Relaxed structures: Fm-3m Pd(111) on P4/mmm CoPt(101)

2 cells of Pd(111) on 1 of CoPt(101), with [10-1] along [010]; the film is strained by −3.0% and −4.2% in the plane and +3.8% along its normal. The learned potential PET-MAD placed the film on the substrate, for up to three pairs of terminations. DFT then relaxed up to 6 Å on each side of the interface, with the rest of the substrate held and the rest of the film rigid, and the same atoms of each slab alone.

The interface (6 Co, 12 Pd and 6 Pt atoms), relaxed in r2SCAN+rVV10:
24
Lattice="2.6719 0 0 0 4.573 0 0 0 38.4" pbc="T T F"
Co 0 1.34 6.875
Pt 1.336 3.627 6.875
Pt 1.336 0.615 9.043
Co 0 2.901 9.043
Pt 1.336 2.176 11.212
Co 0 4.463 11.212
Co 2.67 1.444 13.375
Pt 1.335 3.737 13.379
Pt 1.332 0.725 15.541
Co 2.669 3.014 15.549
Co 2.671 0.002 17.724
Pt 1.332 2.329 17.67
Pd 2.668 1.548 19.939
Pd 1.332 3.853 19.899
Pd 1.329 0.814 22.249
Pd 2.665 3.102 22.246
Pd 2.663 0.081 24.572
Pd 1.327 2.367 24.577
Pd 2.662 1.6 26.897
Pd 1.326 3.886 26.897
Pd 1.327 0.846 29.209
Pd 2.663 3.133 29.209
Pd 2.665 0.086 31.548
Pd 1.329 2.373 31.548

The slab of P4/mmm CoPt(101) alone (6 Co and 6 Pt atoms), relaxed in r2SCAN+rVV10:
12
Lattice="2.6719 0 0 0 4.573 0 0 0 24" pbc="T T F"
Co 0 1.34 6.579
Pt 1.336 3.627 6.579
Pt 1.336 0.615 8.747
Co 0 2.901 8.747
Pt 1.336 2.176 10.916
Co 0 4.463 10.916
Co 0.003 1.439 13.079
Pt 1.337 3.733 13.084
Pt 1.343 0.712 15.235
Co 0.009 2.977 15.266
Co 2.653 4.543 17.343
Pt 1.326 2.316 17.42

The strained slab of Fm-3m Pd(111) alone (12 Pd atoms), relaxed in r2SCAN+rVV10:
12
Lattice="2.6719 0 0 0 4.573 0 0 0 25.6" pbc="T T F"
Pd 0.011 1.584 6.985
Pd 1.346 3.871 6.986
Pd 1.336 0.846 9.318
Pd 0 3.132 9.319
Pd 2.668 0.099 11.636
Pd 1.332 2.385 11.637
Pd 2.664 1.629 13.953
Pd 1.328 3.916 13.953
Pd 1.329 0.876 16.265
Pd 2.665 3.162 16.265
Pd 2.666 0.115 18.604
Pd 1.33 2.402 18.604
